Relaxed structures: P4/nmm LaOF(001) on Fm-3m CaS(100)

1 cell of LaOF(001) on 1 of CaS(100), with [010] along [011]; the film is strained by −1.0% and −1.0% in the plane and +0.9% along its normal. The learned potential PET-MAD placed the film on the substrate, for up to three pairs of terminations. DFT then relaxed up to 6 Å on each side of the interface, with the rest of the substrate held and the rest of the film rigid, and the same atoms of each slab alone.

The interface (7 Ca, 8 F, 8 La, 8 O and 7 S atoms), relaxed in r2SCAN+rVV10:
38
Lattice="4.0193 0 0 0 4.0193 0 0 0 56" pbc="T T F"
S 2.013 2.008 7.175
Ca 0.003 4.017 7.256
Ca 2.012 2.009 10.015
S 0.001 4.019 10.049
Ca 0 0 12.872
S 2.01 2.01 12.872
S 0 0 15.714
Ca 2.01 2.01 15.714
Ca 0 0 18.556
S 2.01 2.01 18.556
S 4.018 0.003 21.383
Ca 2.008 2.012 21.396
Ca 4.018 0.006 24.217
S 2.007 2.019 24.267
F 4.016 0.089 26.408
La 2.015 1.834 27.372
O 0.004 1.875 28.625
O 2.014 3.867 28.61
La 0.005 3.876 29.876
F 0.005 1.871 31.533
F 2.015 3.879 31.531
La 2.015 1.869 33.186
O 0.005 1.871 34.454
O 2.015 3.879 34.456
La 0.005 3.88 35.724
F 0.005 1.871 37.379
F 2.015 3.879 37.377
La 2.015 1.869 39.033
O 0.005 1.871 40.3
O 2.015 3.879 40.302
La 0.005 3.88 41.57
F 0.005 1.871 43.226
F 2.015 3.879 43.224
La 2.012 1.868 44.893
O 2.019 3.88 46.052
O 0.009 1.871 46.276
La 0.003 3.878 47.453
F 2.017 3.878 48.819

The strained slab of P4/nmm LaOF(001) alone (8 F, 8 La and 8 O atoms), relaxed in r2SCAN+rVV10:
24
Lattice="4.0193 0 0 0 4.0193 0 0 0 36" pbc="T T F"
F 0.004 1.875 6.579
La 2.012 1.873 7.935
O 2.013 3.883 9.098
O 0.004 1.873 9.334
La 0.003 3.882 10.497
F 0.002 1.873 12.155
F 2.013 3.882 12.153
La 2.012 1.872 13.808
O 0.003 1.873 15.076
O 2.013 3.882 15.078
La 0.003 3.882 16.345
F 0.002 1.873 18.001
F 2.013 3.882 17.999
La 2.012 1.872 19.654
O 0.003 1.873 20.922
O 2.013 3.882 20.924
La 0.003 3.882 22.192
F 0.002 1.873 23.847
F 2.013 3.882 23.845
La 2.01 1.871 25.515
O 2.017 3.882 26.674
O 0.006 1.873 26.897
La 0.001 3.881 28.075
F 2.014 3.881 29.441
